Relaxed structures: P-3m1 ZrTe2(0001) on P4mm BaTiO3(100)

6 cells of ZrTe2(0001) on 5 of BaTiO3(100), with [11-20] along [010]; the film is strained by −0.3% and −2.6% in the plane and +1.2% along its normal. The learned potential PET-MAD placed the film on the substrate, for up to three pairs of terminations. DFT then relaxed up to 6 Å on each side of the interface, with the rest of the substrate held and the rest of the film rigid, and the same atoms of each slab alone.

The strained slab of P-3m1 ZrTe2(0001) alone (24 Te and 12 Zr atoms), relaxed in r2SCAN+rVV10:
36
Lattice="3.9762 0 0 0 20.1895 0 0 0 24" pbc="T T F"
Te 1.998 2.735 6.783
Te 0.01 6.1 6.783
Te 1.998 9.465 6.783
Te 0.01 12.83 6.783
Te 1.998 16.195 6.783
Te 0.01 19.56 6.783
Zr 1.999 0.474 8.58
Zr 0.011 3.839 8.58
Zr 1.999 7.204 8.58
Zr 0.011 10.569 8.58
Zr 1.999 13.934 8.58
Zr 0.011 17.299 8.58
Te 0.013 1.587 10.372
Te 2.001 4.952 10.372
Te 0.013 8.317 10.372
Te 2.001 11.682 10.372
Te 0.013 15.047 10.372
Te 2.001 18.412 10.372
Te 2.009 2.687 13.631
Te 0.021 6.052 13.631
Te 2.009 9.417 13.631
Te 0.021 12.782 13.631
Te 2.009 16.146 13.631
Te 0.021 19.512 13.631
Zr 2.006 0.437 15.422
Zr 0.018 3.802 15.422
Zr 2.006 7.167 15.422
Zr 0.018 10.531 15.422
Zr 2.006 13.896 15.422
Zr 0.018 17.261 15.422
Te 0.022 1.539 17.217
Te 2.01 4.904 17.217
Te 0.022 8.268 17.217
Te 2.01 11.633 17.217
Te 0.022 14.998 17.217
Te 2.01 18.363 17.217

The interface (25 Ba, 75 O, 24 Te, 25 Ti and 12 Zr atoms), relaxed in r2SCAN+rVV10:
161
Lattice="3.9762 0 0 0 20.1895 0 0 0 44.8" pbc="T T F"
Ba 0.01 0.02 6.805
O 1.981 1.968 6.76
Ba 0.01 4.058 6.805
O 1.981 6.006 6.76
Ba 0.01 8.096 6.805
O 1.981 10.044 6.76
Ba 0.01 12.134 6.805
O 1.981 14.082 6.76
Ba 0.01 16.172 6.805
O 1.981 18.119 6.76
O 3.968 1.98 8.67
Ti 2.004 2.074 8.653
O 1.986 3.969 8.663
O 3.968 6.018 8.67
Ti 2.004 6.112 8.653
O 1.986 8.007 8.663
O 3.968 10.056 8.67
Ti 2.004 10.15 8.653
O 1.986 12.045 8.663
O 3.968 14.093 8.67
Ti 2.004 14.188 8.653
O 1.986 16.083 8.663
O 3.968 18.131 8.67
Ti 2.004 18.226 8.653
O 1.986 20.12 8.663
Ba 0.004 0.014 10.71
O 1.986 1.972 10.7
Ba 0.004 4.052 10.71
O 1.986 6.01 10.7
Ba 0.004 8.089 10.71
O 1.986 10.048 10.7
Ba 0.004 12.127 10.71
O 1.986 14.086 10.7
Ba 0.004 16.165 10.71
O 1.986 18.124 10.7
O 0 1.974 12.67
Ti 1.988 2.087 12.67
O 1.988 3.953 12.67
O 0 6.012 12.67
Ti 1.988 6.125 12.67
O 1.988 7.991 12.67
O 0 10.05 12.67
Ti 1.988 10.163 12.67
O 1.988 12.029 12.67
O 0 14.088 12.67
Ti 1.988 14.201 12.67
O 1.988 16.067 12.67
O 0 18.126 12.67
Ti 1.988 18.239 12.67
O 1.988 20.105 12.67
Ba 0 0.013 14.658
O 1.988 1.974 14.658
Ba 0 4.051 14.658
O 1.988 6.012 14.658
Ba 0 8.088 14.658
O 1.988 10.05 14.658
Ba 0 12.126 14.658
O 1.988 14.088 14.658
Ba 0 16.164 14.658
O 1.988 18.126 14.658
O 0 1.974 16.647
Ti 1.988 2.087 16.647
O 1.988 3.953 16.647
O 0 6.012 16.647
Ti 1.988 6.125 16.647
O 1.988 7.991 16.647
O 0 10.05 16.647
Ti 1.988 10.163 16.647
O 1.988 12.029 16.647
O 0 14.088 16.647
Ti 1.988 14.201 16.647
O 1.988 16.067 16.647
O 0 18.126 16.647
Ti 1.988 18.239 16.647
O 1.988 20.105 16.647
Ba 0 0.013 18.635
O 1.988 1.974 18.635
Ba 0 4.051 18.635
O 1.988 6.012 18.635
Ba 0 8.088 18.635
O 1.988 10.05 18.635
Ba 0 12.126 18.635
O 1.988 14.088 18.635
Ba 0 16.164 18.635
O 1.988 18.126 18.635
O 0.044 1.964 20.62
Ti 1.921 2.088 20.597
O 2.005 3.932 20.621
O 0.044 6.011 20.616
Ti 1.923 6.146 20.601
O 2.006 7.982 20.618
O 0.044 10.038 20.624
Ti 1.925 10.171 20.612
O 2.004 12.009 20.614
O 0.042 14.088 20.605
Ti 1.922 14.223 20.596
O 2.004 16.065 20.615
O 0.045 18.127 20.625
Ti 1.923 18.251 20.616
O 2.007 20.095 20.619
O 2.009 1.939 22.614
O 2.011 6.018 22.603
O 2.014 10.046 22.63
O 2.012 14.074 22.574
O 2.013 18.127 22.629
Ba 3.96 4.044 22.665
Ba 3.959 8.102 22.709
Ba 3.954 12.11 22.657
Ba 3.956 16.172 22.689
Ba 3.957 20.18 22.701
Ti 1.907 14.192 24.442
Ti 1.916 2.098 24.475
O 2.028 3.896 24.524
Ti 1.917 6.128 24.472
Ti 1.906 10.21 24.536
O 0.068 14.044 24.504
Ti 1.908 18.248 24.538
O 0.083 1.949 24.608
O 0.082 5.951 24.592
O 2.03 7.917 24.608
O 0.094 10.032 24.628
O 2.024 12.01 24.582
O 2.024 15.98 24.571
O 0.092 18.086 24.623
O 2.033 20.046 24.634
Te 0.169 13.955 27.642
Te 2.154 17.38 27.628
Te 0.157 0.52 27.655
Te 2.157 3.903 27.704
Te 0.163 7.25 27.716
Te 2.154 10.554 27.658
Zr 0.165 11.701 29.435
Zr 2.156 15.088 29.401
Zr 2.148 1.622 29.454
Zr 0.166 4.978 29.508
Zr 2.152 8.31 29.517
Zr 0.164 18.479 29.452
Te 2.154 12.825 31.204
Te 0.166 16.184 31.204
Te 0.161 2.705 31.273
Te 2.154 6.074 31.313
Te 0.164 9.475 31.275
Te 2.151 19.547 31.255
Te 0.16 0.461 34.445
Te 2.148 3.826 34.445
Te 0.16 7.191 34.445
Te 2.148 10.556 34.445
Te 0.16 13.921 34.445
Te 2.148 17.286 34.445
Zr 2.145 1.576 36.236
Zr 0.157 4.941 36.236
Zr 2.145 8.306 36.236
Zr 0.157 11.671 36.236
Zr 2.145 15.036 36.236
Zr 0.157 18.401 36.236
Te 0.161 2.678 38.032
Te 2.149 6.043 38.032
Te 0.161 9.408 38.032
Te 2.149 12.773 38.032
Te 0.161 16.138 38.032
Te 2.149 19.503 38.032
